Relaxed point defects in BaSr2Mg2Cu2As2P2 (P-3)

Each is one defect in a periodic cell, named by the atoms that it adds and removes. Nearby atoms may have rearranged, and its site needn't be the most stable one. Unless it was free, the lattice is the bulk crystal's, which may come from another functional.

As in place of one Sr atom (As19Ba9Cu18Mg18P18Sr17, charge +1), loosely relaxed in r2SCAN:
99
Lattice="11.1059 6.412 0 0 12.824 0 0 0 16.2532" pbc="T T T"
Mg 1.256 2.147 0.947
Mg 1.23 6.393 0.921
Mg 8.63 6.367 0.93
Mg 4.9 8.573 0.928
Mg 1.24 10.691 0.924
Mg 8.657 10.702 0.902
Mg 8.589 14.974 0.925
Mg 4.949 4.245 0.956
Mg 4.886 12.851 0.963
As 2.5 4.288 1.74
As 9.853 8.511 1.744
As 6.196 10.704 1.741
As 2.417 12.837 1.741
As 6.144 6.451 1.769
As 2.438 8.517 1.785
As 9.848 12.86 1.752
As 6.147 14.931 1.759
As 9.887 17.078 1.782
Ba 0.001 4.252 3.723
Sr 7.411 8.616 3.664
Sr 0.022 12.802 3.744
Ba 7.313 4.242 3.82
Sr 3.707 6.377 3.77
Ba 3.697 10.762 3.778
Sr 7.36 12.85 3.755
Sr 11.082 14.941 3.772
As 3.293 2.465 4.608
P 4.688 3.856 5.899
Cu 2.304 4.298 5.949
Cu 9.769 8.547 5.932
P 4.944 8.564 5.939
Cu 2.738 13.173 5.867
P 1.176 2.142 6
P 1.197 6.406 5.994
P 8.671 6.417 5.971
Cu 6.466 6.903 5.956
Cu 2.428 8.535 5.952
P 1.195 10.593 5.958
Cu 6.205 10.64 5.986
P 8.624 10.636 5.965
Cu 9.874 12.822 5.959
Cu 6.222 14.807 5.985
P 8.668 14.936 5.962
Cu 9.903 17.037 5.951
P 5.019 12.74 6.1
Ba 3.757 6.379 8.088
Sr 3.69 10.678 8.114
Ba 0.042 12.78 8.138
Sr 7.44 17.077 8.125
Sr 0.007 8.524 8.155
Sr 11.078 10.705 8.187
Ba 7.449 12.797 8.178
Sr 7.451 8.599 8.255
Sr 3.731 14.903 8.281
P 2.453 4.277 10.241
P 6.209 6.376 10.238
P 2.506 8.558 10.237
P 9.852 17.094 10.234
Cu 1.216 2.164 10.286
Cu 4.998 4.275 10.267
Cu 1.255 6.386 10.273
Cu 8.639 6.364 10.273
Cu 4.921 8.572 10.274
P 9.911 8.569 10.269
Cu 1.289 10.662 10.272
P 6.143 10.681 10.285
Cu 8.696 10.688 10.318
P 2.495 12.781 10.271
Cu 4.933 12.754 10.293
P 9.914 12.796 10.291
P 6.208 14.995 10.265
Cu 8.63 14.987 10.285
Sr 0.021 4.27 12.442
Sr 3.713 6.405 12.412
Ba 7.405 8.542 12.436
Ba 0.013 8.567 12.42
Sr 3.707 10.68 12.444
Sr 0.011 12.811 12.425
Sr 7.4 12.822 12.432
Ba 3.708 14.961 12.432
Sr 7.416 17.09 12.44
As 1.252 10.705 14.449
As 8.6 14.961 14.444
As 1.195 2.138 14.45
As 4.969 4.307 14.455
As 1.256 6.371 14.453
As 8.655 6.361 14.467
As 4.892 8.552 14.465
As 8.666 10.715 14.451
As 4.943 12.785 14.457
Mg 2.497 4.255 15.284
Mg 6.164 6.432 15.298
Mg 2.44 8.536 15.295
Mg 9.859 8.529 15.287
Mg 6.182 10.687 15.288
Mg 2.456 12.834 15.3
Mg 9.877 12.854 15.281
Mg 6.149 14.941 15.309
Mg 9.892 17.066 15.294

As in place of one Sr atom (As19Ba9Cu18Mg18P18Sr17, charge -1), loosely relaxed in r2SCAN:
99
Lattice="11.1059 6.412 0 0 12.824 0 0 0 16.2532" pbc="T T T"
Mg 4.965 4.276 0.946
Mg 4.904 8.557 0.947
Mg 1.251 10.696 0.939
Mg 8.613 14.972 0.941
Mg 1.21 2.158 0.966
Mg 1.231 6.373 0.967
Mg 8.639 6.395 0.951
Mg 8.67 10.7 0.964
Mg 4.935 12.789 0.954
As 2.518 4.266 1.793
As 6.16 6.443 1.779
As 2.436 8.518 1.787
As 9.854 8.531 1.809
As 6.212 10.667 1.777
As 2.446 12.855 1.772
As 9.856 12.864 1.79
As 6.148 14.925 1.791
As 9.896 17.1 1.772
Sr 3.753 6.404 3.819
Sr 11.088 6.417 3.839
Sr 7.407 8.537 3.821
Ba 3.716 10.703 3.807
Sr 7.397 12.809 3.837
Sr 3.692 14.937 3.822
Sr 11.061 15.017 3.78
Ba 0.038 4.318 3.935
Ba 7.392 17.085 3.866
P 1.363 6.736 5.693
P 1.277 1.99 5.852
P 8.498 10.614 5.857
Cu 6.166 10.654 5.945
Cu 2.485 12.829 5.949
P 4.865 4.203 6.01
P 8.599 6.415 6.015
Cu 6.193 6.506 6.026
P 4.96 8.561 5.989
Cu 9.873 8.619 5.98
Cu 2.53 8.695 5.988
P 1.222 10.677 5.986
P 4.913 12.821 6.002
Cu 6.118 14.94 6.019
P 8.677 14.924 5.999
Cu 9.909 17.083 6.023
Cu 2.462 4.049 6.133
Cu 9.79 12.783 6.081
As 0.559 5.287 7.306
Ba 11.095 6.499 8.144
Sr 3.731 10.737 8.126
Sr 3.638 2.13 8.202
Ba 3.584 6.414 8.176
Sr 0.065 8.456 8.179
Sr 7.457 8.577 8.156
Ba 7.473 12.744 8.155
Sr 7.385 17.084 8.156
Cu 0.726 5.611 9.715
Cu 1.171 2.181 10.302
Cu 4.931 4.261 10.291
P 6.173 6.398 10.263
Cu 8.619 6.37 10.304
Cu 4.938 8.594 10.262
P 2.585 8.761 10.256
Cu 8.675 10.629 10.311
Cu 1.278 10.73 10.264
P 6.163 10.695 10.279
P 2.488 12.832 10.274
Cu 4.923 12.772 10.287
Cu 8.625 14.938 10.295
P 6.195 14.994 10.29
P 9.858 17.092 10.255
P 2.465 4.196 10.432
P 9.87 8.534 10.389
P 9.744 12.76 10.48
Ba 0.077 8.468 12.339
Sr 3.631 6.405 12.35
Sr 11.098 6.414 12.417
Ba 7.387 8.548 12.438
Sr 3.716 10.694 12.437
Sr 11.097 10.67 12.443
Sr 7.403 12.801 12.45
Sr 7.413 17.087 12.427
Ba 3.701 14.941 12.453
As 1.192 2.132 14.506
As 4.966 4.3 14.477
As 1.252 6.356 14.498
As 8.65 6.369 14.492
As 4.873 8.542 14.485
As 1.256 10.704 14.468
As 8.659 10.704 14.509
As 4.955 12.769 14.505
As 8.61 14.961 14.469
Mg 2.499 4.247 15.315
Mg 6.164 6.431 15.303
Mg 2.427 8.525 15.313
Mg 9.849 8.533 15.327
Mg 6.192 10.648 15.324
Mg 2.463 12.839 15.319
Mg 9.877 12.847 15.307
Mg 6.156 14.944 15.311
Mg 9.895 17.072 15.291

As in place of one Sr atom (As19Ba9Cu18Mg18P18Sr17, charge -3), loosely relaxed in r2SCAN:
99
Lattice="11.1059 6.412 0 0 12.824 0 0 0 16.2532" pbc="T T T"
Mg 4.958 4.293 0.937
Mg 8.615 6.392 0.937
Mg 1.248 10.706 0.945
Mg 4.931 12.792 0.949
Mg 8.603 14.976 0.934
Mg 1.203 2.156 0.965
Mg 1.225 6.382 0.954
Mg 4.903 8.566 0.957
Mg 8.663 10.7 0.954
As 2.511 4.271 1.765
As 6.142 6.453 1.785
As 2.43 8.525 1.772
As 9.835 8.516 1.763
As 6.207 10.677 1.77
As 2.45 12.857 1.789
As 9.847 12.868 1.767
As 6.139 14.935 1.769
As 9.889 17.093 1.759
Sr 3.717 2.155 3.836
Sr 11.043 6.389 3.835
Ba 3.725 10.659 3.843
Sr 11.083 14.978 3.829
Ba 0.018 4.274 3.895
Ba 7.392 4.278 3.882
Sr 3.669 6.394 3.895
Sr 7.441 8.553 3.885
Sr 7.4 12.831 3.861
P 1.288 1.932 5.644
P 1.218 6.554 5.812
P 8.527 10.703 5.79
Cu 2.421 8.565 5.943
Cu 2.497 12.76 5.945
P 4.879 4.229 5.988
P 8.609 6.449 6.017
Cu 6.166 6.46 6.03
P 4.955 8.533 6.018
P 1.216 10.652 5.964
Cu 6.177 10.66 5.957
P 4.921 12.827 5.992
Cu 9.898 12.857 5.95
Cu 6.12 14.949 6.023
P 8.658 14.967 6.006
Cu 9.889 17.074 6.021
Cu 2.373 4.322 6.13
Cu 9.892 8.719 6.093
As 0.747 3.212 7.606
Ba 0.021 0.098 8.134
Sr 7.386 4.284 8.144
Ba 3.553 6.327 8.138
Sr 0.001 8.491 8.139
Sr 7.503 8.601 8.149
Sr 3.714 10.662 8.093
Ba 7.491 12.769 8.13
Sr 3.619 2.15 8.15
Cu 1.065 2.486 10.009
Cu 4.914 8.558 10.232
Cu 1.282 10.685 10.238
P 6.139 10.686 10.247
Cu 4.933 12.775 10.239
Cu 4.943 4.29 10.305
Cu 1.161 6.327 10.316
P 6.174 6.398 10.258
Cu 8.63 6.406 10.299
P 2.479 8.587 10.257
Cu 8.804 10.677 10.284
P 2.523 12.742 10.258
P 6.181 14.988 10.276
Cu 8.624 14.982 10.294
P 9.839 17.113 10.261
P 9.865 12.831 10.387
P 2.495 4.363 10.533
P 9.837 8.532 10.494
Sr 0.023 0.044 12.344
Ba 3.644 2.121 12.36
Sr 0.009 4.257 12.406
Sr 7.394 4.278 12.39
Sr 3.689 6.423 12.409
Ba 0.011 8.574 12.402
Ba 7.368 8.576 12.412
Sr 3.704 10.68 12.38
Sr 7.411 12.805 12.367
As 1.188 2.14 14.505
As 4.96 4.304 14.468
As 1.243 6.384 14.496
As 8.638 6.375 14.47
As 4.876 8.563 14.494
As 1.258 10.735 14.475
As 8.654 10.723 14.486
As 4.944 12.782 14.474
As 8.588 14.974 14.466
Mg 2.49 4.26 15.297
Mg 6.159 6.439 15.303
Mg 2.426 8.547 15.316
Mg 9.835 8.536 15.299
Mg 6.189 10.673 15.312
Mg 2.469 12.857 15.315
Mg 9.866 12.856 15.299
Mg 6.131 14.949 15.286
Mg 9.886 17.092 15.285

As in place of one Sr atom (As19Ba9Cu18Mg18P18Sr17, charge -2, atomic moments summing to 0.6 μB), loosely relaxed in r2SCAN:
99
Lattice="11.1059 6.412 0 0 12.824 0 0 0 16.2532" pbc="T T T"
Mg 4.965 4.274 0.945
Mg 8.637 6.395 0.95
Mg 4.905 8.557 0.947
Mg 1.25 10.698 0.936
Mg 8.613 14.973 0.94
Mg 1.21 2.157 0.969
Mg 1.231 6.373 0.965
Mg 8.67 10.699 0.968
Mg 4.935 12.789 0.952
As 2.517 4.267 1.795
As 6.159 6.44 1.78
As 2.437 8.519 1.788
As 9.852 8.526 1.809
As 6.21 10.668 1.779
As 2.447 12.853 1.77
As 9.857 12.864 1.793
As 6.148 14.922 1.789
As 9.895 17.102 1.771
Sr 3.758 6.404 3.839
Sr 7.4 8.537 3.842
Ba 3.721 10.709 3.832
Sr 11.057 15.03 3.796
Sr 11.093 6.413 3.864
Sr 7.397 12.808 3.868
Sr 3.688 14.937 3.851
Ba 7.392 17.079 3.89
Ba 0.034 4.296 3.963
P 1.348 6.735 5.693
P 1.275 1.988 5.836
P 8.505 10.615 5.847
P 4.866 4.214 6.018
P 8.598 6.417 6.013
Cu 6.175 6.479 6.032
P 4.958 8.557 5.988
Cu 9.856 8.591 5.974
Cu 2.525 8.689 5.989
Cu 6.167 10.645 5.954
P 1.224 10.679 5.984
Cu 2.483 12.819 5.954
P 4.92 12.83 6.003
Cu 6.114 14.936 6.025
P 8.681 14.928 6.004
Cu 9.907 17.066 6.03
Cu 2.46 4.033 6.146
Cu 9.796 12.776 6.084
As 0.576 5.307 7.339
Ba 11.103 6.495 8.148
Sr 3.724 10.732 8.132
Sr 3.642 2.121 8.209
Ba 3.587 6.415 8.19
Sr 0.064 8.454 8.191
Sr 7.452 8.578 8.162
Ba 7.468 12.745 8.162
Sr 7.391 17.087 8.158
Cu 0.743 5.642 9.758
Cu 1.169 2.203 10.296
Cu 4.941 4.267 10.289
P 6.166 6.392 10.261
Cu 8.62 6.38 10.298
Cu 4.945 8.613 10.253
P 2.574 8.737 10.251
Cu 8.695 10.638 10.308
Cu 1.284 10.739 10.258
P 6.163 10.694 10.273
P 2.479 12.83 10.27
Cu 4.928 12.788 10.275
P 6.192 14.983 10.275
Cu 8.63 14.956 10.292
P 9.855 17.092 10.26
P 2.467 4.206 10.438
P 9.869 8.53 10.382
P 9.749 12.766 10.493
Sr 3.628 6.424 12.311
Ba 0.094 8.492 12.31
Ba 7.376 8.549 12.411
Sr 3.711 10.697 12.399
Sr 11.092 10.662 12.429
Sr 7.391 12.797 12.42
Ba 3.706 14.918 12.428
Sr 7.41 17.085 12.394
Sr 11.105 19.231 12.386
As 1.191 2.132 14.506
As 4.966 4.302 14.474
As 1.252 6.356 14.496
As 8.65 6.368 14.488
As 4.874 8.544 14.482
As 1.257 10.707 14.467
As 8.659 10.705 14.51
As 4.956 12.769 14.501
As 8.61 14.961 14.466
Mg 2.499 4.247 15.314
Mg 6.163 6.433 15.298
Mg 2.427 8.527 15.307
Mg 9.847 8.532 15.326
Mg 6.191 10.649 15.322
Mg 2.465 12.839 15.314
Mg 9.876 12.848 15.306
Mg 6.155 14.942 15.303
Mg 9.896 17.07 15.285

As in place of one Mg atom (As19Ba9Cu18Mg17P18Sr18, charge +1), loosely relaxed in r2SCAN:
99
Lattice="11.1059 6.412 0 0 12.824 0 0 0 16.2532" pbc="T T T"
Mg 1.175 2.136 0.921
Mg 4.994 4.307 0.919
Mg 8.635 6.377 0.946
Mg 4.943 8.554 0.923
Mg 1.235 10.722 0.921
Mg 8.666 10.665 0.924
Mg 4.934 12.791 0.945
Mg 8.612 15.012 0.923
As 1.224 6.386 0.986
As 2.492 4.297 1.787
As 6.149 6.452 1.787
As 2.431 8.49 1.8
As 9.842 8.512 1.785
As 6.216 10.686 1.787
As 2.456 12.872 1.784
As 9.876 12.858 1.799
As 6.136 14.924 1.786
As 9.919 17.086 1.787
Sr 7.402 8.546 3.836
Ba 7.409 17.089 3.845
Sr 3.721 6.413 3.907
Sr 11.101 6.414 3.857
Ba 3.715 10.696 3.868
Ba 11.095 10.656 3.875
Sr 7.369 12.824 3.913
Sr 3.711 14.933 3.886
Sr 11.088 14.973 3.884
P 1.266 2.124 5.986
Cu 2.486 4.232 5.978
P 4.915 4.238 5.977
P 1.214 6.433 5.971
Cu 6.191 6.441 5.984
P 8.618 6.431 5.982
Cu 2.424 8.545 5.982
P 4.965 8.54 5.985
Cu 9.823 8.538 5.985
Cu 6.189 10.638 5.985
P 8.613 10.649 5.982
P 1.212 10.651 5.977
Cu 2.474 12.843 5.984
P 4.914 12.843 5.982
Cu 9.883 12.847 5.979
Cu 6.132 14.964 5.988
P 8.665 14.951 5.986
Cu 9.885 17.067 5.985
Ba -0.001 0 8.133
Sr 0.001 4.275 8.12
Sr 7.404 4.277 8.115
Ba 3.698 6.41 8.138
Sr 3.702 10.686 8.12
Ba 7.401 12.823 8.139
Sr 3.698 2.134 8.159
Sr 0 8.545 8.159
Sr 7.404 8.546 8.155
Cu 1.217 2.167 10.274
P 2.44 4.274 10.251
Cu 4.983 4.273 10.272
Cu 1.218 6.384 10.29
P 6.194 6.39 10.271
Cu 8.621 6.387 10.28
P 2.49 8.592 10.265
Cu 4.92 8.595 10.275
P 9.888 8.578 10.271
Cu 1.282 10.699 10.27
P 6.139 10.695 10.27
Cu 8.674 10.69 10.273
P 2.487 12.804 10.277
Cu 4.92 12.797 10.283
P 9.886 12.803 10.265
P 6.188 14.995 10.278
Cu 8.611 15.002 10.273
P 9.833 17.114 10.256
Ba 3.7 2.146 12.409
Sr 3.739 6.412 12.354
Ba 7.401 8.562 12.414
Sr 3.708 10.693 12.418
Sr 11.096 10.664 12.377
Sr 0.002 12.823 12.395
Sr 7.407 12.822 12.398
Ba 11.082 15.012 12.375
Sr 7.407 17.098 12.419
As 1.267 6.371 14.246
As 1.19 2.148 14.48
As 4.96 4.309 14.48
As 8.656 6.367 14.471
As 4.89 8.559 14.483
As 1.267 10.716 14.481
As 8.676 10.725 14.48
As 4.955 12.784 14.471
As 8.605 14.956 14.485
Mg 2.47 4.293 15.244
Mg 2.425 8.503 15.25
Mg 6.178 6.444 15.291
Mg 9.839 8.528 15.293
Mg 6.198 10.678 15.299
Mg 9.934 12.848 15.251
Mg 2.48 12.857 15.296
Mg 6.143 14.941 15.296
Mg 9.897 17.083 15.293

Ba in place of one P atom (As18Ba10Cu18Mg18P17Sr18, charge +1, atomic moments summing to 0.7 μB), loosely relaxed in r2SCAN:
99
Lattice="11.1059 6.412 0 0 12.824 0 0 0 16.2532" pbc="T T T"
Mg 1.222 2.169 0.909
Mg 4.968 4.29 0.912
Mg 1.24 6.387 0.916
Mg 8.637 6.386 0.899
Mg 4.914 8.566 0.908
Mg 1.257 10.71 0.906
Mg 8.673 10.722 0.912
Mg 4.935 12.799 0.938
Mg 8.61 14.986 0.914
As 6.153 6.451 1.74
As 2.439 8.518 1.747
As 9.857 8.538 1.733
As 6.223 10.68 1.747
As 2.445 12.876 1.742
As 6.147 14.939 1.747
As 9.913 17.093 1.742
As 2.517 4.285 1.752
As 9.878 12.882 1.753
Sr 11.04 6.425 3.696
Sr 7.442 8.495 3.671
Ba 3.647 10.603 3.689
Sr 7.49 12.863 3.739
Sr 3.701 2.204 3.754
Ba 0.028 4.302 3.802
Ba 7.413 4.288 3.807
Sr 3.716 6.419 3.819
Sr 0.008 8.571 3.8
Cu 6.548 10.136 5.919
Cu 1.911 12.86 5.878
P 1.266 2.198 6.001
Cu 2.534 4.287 5.969
P 4.968 4.32 5.971
P 1.235 6.464 5.979
Cu 6.197 6.504 5.97
P 8.634 6.468 5.952
Cu 2.438 8.565 5.989
P 4.943 8.561 6.018
Cu 9.824 8.555 5.971
P 1.25 10.667 6.021
P 8.708 10.694 5.976
Cu 9.93 12.934 5.965
P 8.738 15.047 5.974
Cu 6.285 15.128 5.986
Cu 9.942 17.128 5.968
Ba 4.761 12.387 6.36
Sr 0.012 4.3 8.131
Sr 7.416 4.298 8.102
Ba 3.704 6.397 8.147
Ba 11.051 6.426 8.203
Ba 7.545 12.866 8.199
Sr 11.086 14.967 8.167
Sr 3.655 2.32 8.266
Sr 7.434 8.5 8.262
Sr 3.53 10.412 8.444
Cu 4.888 12.784 10.111
P 6.182 14.999 10.242
Cu 1.19 2.178 10.296
P 2.416 4.295 10.295
Cu 5.017 4.298 10.303
Cu 1.214 6.384 10.31
P 6.188 6.383 10.309
Cu 8.616 6.376 10.323
P 9.889 8.595 10.308
P 6.128 10.686 10.255
Cu 8.688 10.683 10.289
P 2.461 12.798 10.283
P 9.903 12.8 10.289
Cu 8.606 15.029 10.295
P 9.82 17.104 10.307
P 2.446 8.513 10.373
Cu 4.944 8.513 10.35
Cu 1.181 10.703 10.35
Sr -0.001 4.283 12.442
Sr 7.401 4.277 12.446
Sr 3.692 6.398 12.437
Sr 11.099 6.429 12.436
Ba 7.407 8.565 12.436
Sr 3.699 10.699 12.436
Sr 7.378 12.823 12.395
Ba 3.707 14.947 12.403
Ba 11.08 14.955 12.443
As 1.196 2.153 14.454
As 4.962 4.302 14.452
As 1.249 6.374 14.467
As 8.653 6.378 14.457
As 4.889 8.559 14.455
As 1.257 10.723 14.451
As 8.663 10.734 14.457
As 4.948 12.781 14.461
As 8.581 14.967 14.46
Mg 2.497 4.262 15.284
Mg 6.166 6.441 15.279
Mg 2.44 8.543 15.281
Mg 9.85 8.55 15.279
Mg 6.193 10.674 15.29
Mg 2.469 12.857 15.287
Mg 9.874 12.864 15.288
Mg 6.134 14.941 15.292
Mg 9.893 17.082 15.281

Ba in place of one P atom (As18Ba10Cu18Mg18P17Sr18, charge +3), relaxed in r2SCAN:
99
Lattice="11.1059 6.412 0 0 12.824 0 0 0 16.2532" pbc="T T T"
Mg 1.219 2.168 0.908
Mg 4.971 4.293 0.899
Mg 1.242 6.396 0.913
Mg 8.631 6.391 0.881
Mg 4.921 8.573 0.905
Mg 1.258 10.717 0.907
Mg 8.672 10.722 0.908
Mg 4.94 12.801 0.927
Mg 8.609 14.985 0.903
As 6.151 6.456 1.734
As 9.851 8.537 1.724
As 6.146 14.935 1.75
As 9.911 17.095 1.729
As 2.519 4.29 1.751
As 2.447 8.531 1.76
As 6.223 10.691 1.772
As 2.458 12.879 1.781
As 9.879 12.882 1.755
Sr 3.698 2.238 3.708
Sr 11.012 6.422 3.662
Sr 7.441 8.495 3.675
Ba 3.668 10.604 3.696
Sr 7.506 12.855 3.732
Ba 0.016 4.281 3.783
Ba 7.416 4.299 3.76
Sr 3.718 6.416 3.789
Sr -0.001 8.567 3.765
Cu 1.895 12.818 5.847
Cu 6.473 10.227 5.916
Cu 9.95 12.911 5.944
Cu 6.3 15.15 5.927
P 1.289 2.165 5.983
Cu 2.519 4.285 5.954
P 4.956 4.279 5.977
P 1.237 6.445 5.985
P 8.627 6.445 5.952
Cu 6.207 6.475 5.969
Cu 2.421 8.535 5.962
Cu 9.822 8.528 5.963
P 4.947 8.551 5.994
P 1.228 10.638 5.988
P 8.688 10.658 5.974
P 8.715 15.018 5.971
Cu 9.906 17.124 5.963
Ba 4.695 12.588 6.751
Sr 0.015 4.287 8.121
Sr 7.423 4.305 8.115
Ba 3.71 6.389 8.161
Ba 11.036 6.418 8.209
Sr 7.441 8.495 8.233
Ba 7.709 12.849 8.218
Sr 11.083 14.956 8.182
Sr 3.575 2.479 8.334
Sr 3.466 10.23 8.453
P 6.108 10.699 10.129
P 2.528 12.785 10.134
Cu 4.924 12.796 10.107
P 6.173 14.974 10.173
Cu 1.165 2.199 10.298
P 2.399 4.317 10.326
Cu 5.042 4.306 10.318
P 6.202 6.38 10.31
Cu 8.616 6.378 10.335
P 9.891 8.585 10.299
Cu 8.731 10.663 10.291
P 9.93 12.791 10.319
Cu 8.606 15.055 10.302
P 9.828 17.106 10.304
Cu 1.212 6.379 10.35
P 2.435 8.474 10.418
Cu 4.952 8.478 10.355
Cu 1.174 10.687 10.351
Sr 11.099 6.433 12.445
Ba 7.404 8.583 12.434
Sr 3.701 10.693 12.443
Sr 7.399 12.832 12.415
Ba 3.706 14.947 12.411
Sr 0.004 4.285 12.481
Sr 7.406 4.285 12.466
Sr 3.699 6.396 12.473
Ba 11.073 14.966 12.475
As 4.964 4.299 14.447
As 8.651 6.387 14.44
As 1.202 2.147 14.457
As 1.253 6.382 14.478
As 4.895 8.571 14.455
As 1.264 10.738 14.454
As 8.66 10.738 14.457
As 4.95 12.782 14.451
As 8.577 14.971 14.459
Mg 2.498 4.264 15.283
Mg 6.166 6.446 15.27
Mg 2.445 8.553 15.281
Mg 9.849 8.551 15.271
Mg 6.195 10.682 15.292
Mg 2.48 12.863 15.292
Mg 9.876 12.867 15.289
Mg 6.133 14.943 15.287
Mg 9.891 17.092 15.274

Ba in place of one P atom (As18Ba10Cu18Mg18P17Sr18, charge +5), loosely relaxed in r2SCAN:
99
Lattice="11.1059 6.412 0 0 12.824 0 0 0 16.2532" pbc="T T T"
Mg 4.962 4.279 0.846
Mg 8.63 6.374 0.838
Mg 1.193 2.153 0.882
Mg 1.251 6.387 0.879
Mg 4.903 8.572 0.852
Mg 1.263 10.719 0.883
Mg 8.677 10.696 0.888
Mg 4.93 12.797 0.908
Mg 8.653 14.962 0.886
As 2.499 4.287 1.709
As 6.126 6.442 1.673
As 2.445 8.525 1.737
As 9.831 8.508 1.727
As 9.915 12.83 1.747
As 9.929 17.09 1.718
As 6.206 10.697 1.764
As 2.458 12.873 1.789
As 6.172 14.915 1.758
Sr 3.682 2.292 3.532
Sr 7.338 8.479 3.536
Ba 7.438 4.318 3.633
Sr 7.614 12.821 3.592
Sr 3.694 6.395 3.741
Sr 11.011 6.429 3.678
Sr 0.004 8.518 3.722
Ba 3.644 10.564 3.697
Ba 0.038 4.141 3.834
P 8.589 10.765 5.938
Cu 1.942 12.61 5.861
Cu 9.961 12.85 5.946
P 8.743 14.913 5.949
P 1.784 1.996 5.983
Cu 2.61 4.238 5.962
P 4.969 4.296 5.978
P 1.24 6.345 5.982
Cu 6.202 6.439 5.965
P 8.558 6.381 5.955
Cu 2.403 8.44 5.962
P 4.88 8.483 5.984
Cu 9.114 8.567 5.964
Cu 6.431 10.125 5.964
P 1.167 10.506 5.972
Cu 6.549 15.487 5.958
Cu 9.841 17.078 5.958
Ba 4.836 13.035 6.537
Sr 0.029 4.247 8.131
Ba 11.034 6.49 8.139
Ba 3.698 6.391 8.2
Sr 11.101 14.945 8.212
Sr 7.446 4.37 8.275
Sr 3.512 10.378 8.319
Ba 7.713 12.814 8.319
Sr 7.335 8.5 8.398
Sr 3.568 2.491 8.505
P 2.508 12.816 10.135
Cu 4.903 12.801 10.08
P 6.076 10.727 10.154
P 6.18 14.985 10.166
Cu 1.151 2.198 10.336
P 2.444 8.541 10.347
P 9.887 8.596 10.284
Cu 1.196 10.731 10.297
Cu 8.793 10.679 10.332
P 9.952 12.802 10.341
Cu 8.629 15.061 10.332
P 9.854 17.134 10.29
Cu 5.047 4.332 10.386
P 2.378 4.351 10.381
Cu 1.221 6.411 10.357
P 6.184 6.403 10.36
Cu 8.645 6.41 10.359
Cu 4.885 8.542 10.364
Sr 3.692 10.718 12.443
Sr 7.394 12.824 12.441
Ba 3.697 14.945 12.442
Sr 0.011 4.29 12.511
Sr 7.429 4.292 12.488
Sr 3.696 6.415 12.483
Sr 11.103 6.425 12.452
Ba 7.396 8.609 12.454
Ba 11.096 15.002 12.474
As 4.966 4.286 14.426
As 8.65 6.385 14.42
As 4.888 8.584 14.432
As 1.269 10.749 14.448
As 1.193 2.14 14.452
As 1.257 6.388 14.464
As 8.66 10.735 14.459
As 4.951 12.79 14.454
As 8.593 14.96 14.457
Mg 2.492 4.258 15.248
Mg 6.157 6.445 15.226
Mg 9.842 8.542 15.258
Mg 2.439 8.562 15.255
Mg 6.192 10.69 15.271
Mg 2.481 12.867 15.281
Mg 9.887 12.851 15.272
Mg 6.152 14.937 15.269
Mg 9.899 17.089 15.256

Ba in place of one P atom (As18Ba10Cu18Mg18P17Sr18, charge -1), loosely relaxed in r2SCAN:
99
Lattice="11.1059 6.412 0 0 12.824 0 0 0 16.2532" pbc="T T T"
Mg 1.222 2.169 0.906
Mg 4.967 4.289 0.912
Mg 1.238 6.385 0.915
Mg 8.639 6.385 0.918
Mg 4.909 8.568 0.914
Mg 1.263 10.708 0.91
Mg 8.67 10.721 0.913
Mg 4.931 12.801 0.932
Mg 8.61 14.988 0.917
As 2.516 4.285 1.75
As 6.15 6.451 1.744
As 2.434 8.511 1.741
As 9.859 8.54 1.737
As 6.219 10.682 1.728
As 2.445 12.877 1.715
As 6.145 14.941 1.733
As 9.877 12.884 1.752
As 9.918 17.092 1.753
Sr 11.071 6.433 3.727
Sr 7.431 8.519 3.691
Ba 3.643 10.62 3.711
Sr 7.476 12.851 3.748
Sr 3.696 2.188 3.773
Ba 0.029 4.308 3.829
Ba 7.412 4.284 3.824
Sr 3.715 6.429 3.841
Sr 0.019 8.572 3.827
Cu 1.999 12.891 5.811
P 8.632 6.479 5.941
Cu 6.544 10.155 5.903
P 1.25 2.208 6.011
Cu 2.525 4.292 5.983
P 4.964 4.332 5.965
P 1.235 6.473 5.976
Cu 6.187 6.506 5.972
Cu 2.457 8.578 6.009
P 4.943 8.564 6.024
Cu 9.817 8.581 5.983
P 1.275 10.692 6.039
P 8.703 10.718 5.957
Cu 9.918 12.929 5.981
P 8.741 15.048 5.963
Cu 6.277 15.113 5.953
Cu 9.961 17.114 5.969
Ba 4.827 12.332 6.326
Sr 7.42 4.291 8.096
Sr 3.678 2.275 8.237
Ba 3.698 6.394 8.158
Ba 11.068 6.437 8.171
Sr 11.104 10.709 8.152
Ba 7.493 12.867 8.204
Sr 11.083 14.96 8.17
Sr 7.426 8.525 8.252
Sr 3.559 10.441 8.43
Cu 4.852 12.763 9.987
Cu 1.199 2.158 10.298
P 2.419 4.287 10.308
Cu 5.031 4.294 10.301
Cu 1.209 6.382 10.312
P 6.192 6.386 10.309
Cu 8.622 6.381 10.297
P 9.885 8.591 10.321
Cu 1.175 10.711 10.343
P 6.137 10.67 10.333
Cu 8.657 10.685 10.296
P 9.89 12.798 10.308
P 6.191 15.015 10.281
Cu 8.6 15.024 10.293
P 9.819 17.108 10.311
P 2.45 8.517 10.385
Cu 4.951 8.52 10.354
P 2.42 12.795 10.352
Sr 3.694 6.392 12.421
Sr 11.092 6.423 12.431
Ba 7.411 8.547 12.441
Sr 3.702 10.714 12.409
Sr 11.097 10.684 12.425
Sr 7.346 12.818 12.364
Ba 3.715 14.926 12.38
Ba 11.076 14.955 12.429
Sr 7.409 17.1 12.434
As 1.194 2.155 14.455
As 4.962 4.302 14.452
As 1.247 6.37 14.464
As 8.653 6.371 14.478
As 4.885 8.554 14.458
As 1.254 10.716 14.455
As 8.663 10.731 14.461
As 4.946 12.78 14.464
As 8.584 14.966 14.463
Mg 2.497 4.259 15.279
Mg 6.164 6.44 15.286
Mg 2.437 8.539 15.28
Mg 9.85 8.548 15.285
Mg 6.189 10.67 15.285
Mg 2.463 12.854 15.28
Mg 9.871 12.861 15.285
Mg 6.135 14.942 15.286
Mg 9.896 17.077 15.29
